Relaxed structures: F-43m NbFeSb(110) on Pm-3m BaSnO3(110)

1 cell of NbFeSb(110) on 1 of BaSnO3(110), with [1-10] along [001]; the film is strained by −1.3% and −1.3% in the plane and +1.2% along its normal. The learned potential PET-MAD placed the film on the substrate, for up to three pairs of terminations. DFT then relaxed up to 6 Å on each side of the interface, with the rest of the substrate held and the rest of the film rigid, and the same atoms of each slab alone.

The interface (7 Ba, 11 Fe, 11 Nb, 21 O, 11 Sb and 7 Sn atoms), relaxed in r2SCAN+rVV10:
68
Lattice="4.1233 0 0 0 5.8312 0 0 0 57.6" pbc="T T F"
O 2.063 4.471 7.258
Ba 0.001 5.684 8.267
O 0.001 2.621 8.41
Sn 2.063 2.974 8.507
O 2.062 1.304 9.706
O 2.058 4.23 10.079
O 4.123 0.017 11.338
Sn 2.061 5.826 11.341
Ba 4.121 2.889 11.388
O 2.062 1.458 12.81
O 2.062 4.373 12.81
Ba 0 0 14.268
O 0 2.916 14.268
Sn 2.062 2.916 14.268
O 2.062 1.458 15.726
O 2.062 4.373 15.726
O 0 0 17.184
Sn 2.062 0 17.184
Ba 0 2.916 17.184
O 2.062 1.458 18.642
O 2.062 4.373 18.642
Ba 0 0 20.099
O 0 2.916 20.099
Sn 2.062 2.916 20.099
O 2.062 1.458 21.557
O 2.062 4.373 21.557
O 0 0.013 23.024
Ba 0 2.916 23.025
Sn 2.062 5.826 23.009
O 2.062 4.34 24.432
O 2.062 1.395 24.548
Ba 0 0.021 25.842
O 0 2.939 25.834
Sn 2.062 2.957 25.981
O 2.062 4.7 27.188
Sb 2.064 1.855 28.79
Nb 2.064 4.878 29.086
Fe 0.003 0.363 29.23
Nb 0.003 1.678 31.075
Fe 2.064 3.175 31.067
Sb 0.002 4.591 31.169
Fe 0.003 0.241 33.248
Sb 2.064 1.728 33.207
Nb 2.064 4.624 33.233
Nb 0.003 1.709 35.337
Fe 2.063 3.159 35.338
Sb 0.002 4.633 35.339
Fe 0.002 0.243 37.453
Sb 2.064 1.718 37.453
Nb 2.065 4.624 37.452
Nb 0.003 1.709 39.566
Fe 2.063 3.159 39.567
Sb 0.002 4.633 39.568
Fe 0.002 0.243 41.681
Sb 2.064 1.718 41.682
Nb 2.065 4.624 41.68
Nb 0.003 1.709 43.794
Fe 2.063 3.159 43.796
Sb 0.002 4.633 43.796
Fe 0.002 0.255 45.874
Sb 2.063 1.73 45.939
Nb 2.065 4.635 45.88
Fe 2.063 3.205 48.029
Sb 0.002 4.632 47.959
Nb 0.002 1.713 48.096
Fe 0.003 0.241 49.963
Nb 2.063 4.673 50.023
Sb 2.061 1.792 50.321

The strained slab of F-43m NbFeSb(110) alone (11 Fe, 11 Nb and 11 Sb atoms), relaxed in r2SCAN+rVV10:
33
Lattice="4.1233 0 0 0 5.8312 0 0 0 34.56" pbc="T T F"
Sb 2.065 1.803 6.52
Nb 2.065 4.642 6.85
Fe 0.004 0.224 6.869
Nb 0.004 1.656 8.749
Fe 2.065 3.18 8.788
Sb 0.004 4.592 8.89
Sb 2.065 1.72 10.913
Fe 0.004 0.233 10.954
Nb 2.065 4.626 10.962
Nb 0.004 1.701 13.05
Fe 2.064 3.151 13.052
Sb 0.003 4.626 13.052
Fe 0.003 0.236 15.166
Sb 2.065 1.71 15.167
Nb 2.066 4.617 15.165
Nb 0.004 1.701 17.279
Fe 2.064 3.151 17.28
Sb 0.003 4.626 17.281
Fe 0.003 0.236 19.395
Sb 2.065 1.71 19.395
Nb 2.066 4.617 19.393
Nb 0.004 1.701 21.508
Fe 2.064 3.151 21.509
Sb 0.003 4.626 21.51
Fe 0.003 0.248 23.587
Nb 2.067 4.627 23.593
Sb 2.064 1.722 23.652
Fe 2.064 3.198 25.742
Sb 0.003 4.624 25.672
Nb 0.003 1.706 25.809
Fe 0.004 0.234 27.676
Nb 2.064 4.666 27.737
Sb 2.062 1.785 28.034
